Relaxed point defects in Zn4V2O9 (P21)

Each is one defect in a periodic cell, named by the atoms that it adds and removes. Nearby atoms may have rearranged, and its site needn't be the most stable one. Unless it was free, the lattice is the bulk crystal's, which may come from another functional.

Ta in place of one V atom (O72TaV15Zn32, charge +2), loosely relaxed in r2SCAN:
120
Lattice="-4.9793 0 -9.155 9.6683 -8.135 -0.0452 -9.6683 -8.135 0.0452" pbc="T T T"
V -6.548 -2.632 -9.101
V -3.58 -14.817 -9.038
V -0.006 -6.847 -8.867
V -9.684 -6.693 -8.82
O -1.885 -3.068 -8.841
O -1.778 -11.086 -8.645
O -6.533 -4.272 -8.65
O -6.674 -12.361 -8.538
Zn -3.461 -10.108 -8.456
O -5.207 -6.636 -8.499
O -5.249 -14.769 -8.375
Zn -3.553 -2.101 -8.346
O 1.014 -10.657 -8.2
O -6.321 -9.506 -8.133
O -8.921 -10.618 -8.044
O 3.446 -9.615 -7.966
O 0.05 -5.392 -8.013
O -9.541 -5.244 -7.976
O -2.576 -6.353 -7.834
O -2.564 -14.369 -7.719
O -0.404 -8.092 -7.734
O -10.12 -7.959 -7.709
Zn -2.104 -4.513 -7.41
Zn -2.141 -12.538 -7.23
Zn -8.309 -12.308 -7.221
Zn -5.394 -4.967 -7.086
Zn -5.396 -13.155 -7.013
O -3.987 -11.861 -7.039
Zn -5.492 -8.099 -7.035
O -3.902 -3.746 -7.023
Zn -8.663 -9.047 -6.882
Zn 4.241 -8.158 -6.947
O -3.709 -9.01 -6.848
Zn 0.992 -12.15 -6.736
Zn 0.952 -9.118 -6.726
O -3.618 -0.937 -6.719
Zn -11.671 -7.962 -6.485
Zn -2.081 -7.906 -6.547
O -7.349 -7.795 -6.19
O 2.376 -7.897 -6.114
O -0.834 -3.863 -6.068
O 2.539 -5.05 -5.991
O -7.104 -4.986 -6.013
O -4.933 -6.573 -5.857
O -4.866 -14.738 -5.771
O -0.886 -11.962 -5.847
O -7.385 -10.531 -5.814
Zn -4.111 -10.535 -5.658
O 1.531 -10.602 -5.533
O -10.229 -9.329 -5.469
O -0.906 -9.151 -5.478
Zn -4.005 -2.483 -5.536
O -6.069 -10.131 -5.158
V 2.17 -6.506 -5.066
V -7.472 -6.428 -5.094
O -2.374 -6.672 -4.963
O -2.258 -14.963 -4.907
V -0.951 -2.709 -4.862
V -1.166 -10.647 -4.726
O 0.558 -6.398 -4.652
O -9.073 -6.291 -4.634
O 4.117 -10.48 -4.488
V -3.897 -14.808 -4.366
V -4.014 -6.591 -4.411
O -2.843 -10.763 -4.198
O -2.533 -2.711 -4.2
V 2.492 -10.584 -4.099
Ta -7.465 -10.581 -3.79
O -6.517 -6.568 -3.651
O 0.367 -3.115 -3.677
O 3.114 -6.561 -3.625
Zn -0.993 -6.542 -3.577
O -4.21 -5.102 -3.599
Zn -0.896 -14.634 -3.526
O -4.065 -13.341 -3.508
O -0.196 -10.697 -3.327
O -4.209 -7.975 -3.343
O 5.484 -8.027 -3.35
O 2.267 -11.99 -3.075
O 2.103 -9.172 -3.142
O -7.689 -9 -2.877
O -6.715 -11.772 -2.706
Zn -2.9 -12.004 -2.561
Zn -3.016 -3.881 -2.567
Zn 3.617 -8.173 -2.427
Zn -5.986 -5.048 -2.381
O -1.296 -13.134 -2.276
Zn -6.03 -8.03 -2.301
Zn 3.925 -5.211 -2.309
O -1.435 -5.042 -2.312
Zn 0.49 -12.251 -2.182
O -1.126 -7.856 -2.157
O -1.106 -15.952 -2.11
Zn 0.368 -9.069 -2.134
Zn -2.975 -8.585 -1.923
Zn 6.733 -8.561 -1.939
Zn 0.225 -4.134 -1.878
Zn -9.296 -8.895 -1.663
O -2.377 -10.392 -1.387
O -4.681 -3.892 -1.379
O -2.455 -2.262 -1.409
O 1.352 -5.553 -1.269
O 1.313 -13.752 -1.18
O -4.441 -12.126 -1.22
O -5.047 -9.391 -1.22
O 4.627 -9.332 -1.15
O 3.825 -6.694 -1.028
O -5.833 -6.536 -0.992
Zn -1.538 -6.266 -0.771
O 0.143 -2.53 -0.751
Zn -1.507 -14.288 -0.708
O 0.291 -10.779 -0.73
O 1.561 -8.362 -0.579
O -3.201 -7.176 -0.381
O 6.522 -7.171 -0.407
V -5.014 -10.808 -0.283
V 4.713 -10.773 -0.278
O -8.032 -8.341 -0.248
V -1.349 -10.775 -0.06
V 1.409 -6.732 -0.051
